Relaxed structures from a DFT study of gaseous BF2Cl; name: chlorodifluoroborane

They can include metastable forms and fragments. An ion may have rearranged or come apart. Learned potentials proposed many of the starting structures.

The cation of BF2Cl (1 B, 1 Cl and 2 F atoms, charge +1, doublet), relaxed in ωB97X-D3(BJ):
4
pbc="F F F"
B -0.124 -0.088 0.187
F -1.316 -0.408 -0.133
F 0.576 -0.121 1.252
Cl 0.864 0.617 -1.305

The anion of BF2Cl (1 B, 1 Cl and 2 F atoms, charge -1, doublet), relaxed in ωB97X-D3(BJ):
4
pbc="F F F"
B 0.081 -0.384 0.065
F -1.29 -0.503 -0.12
F 0.387 0.097 1.331
Cl 0.822 0.791 -1.276
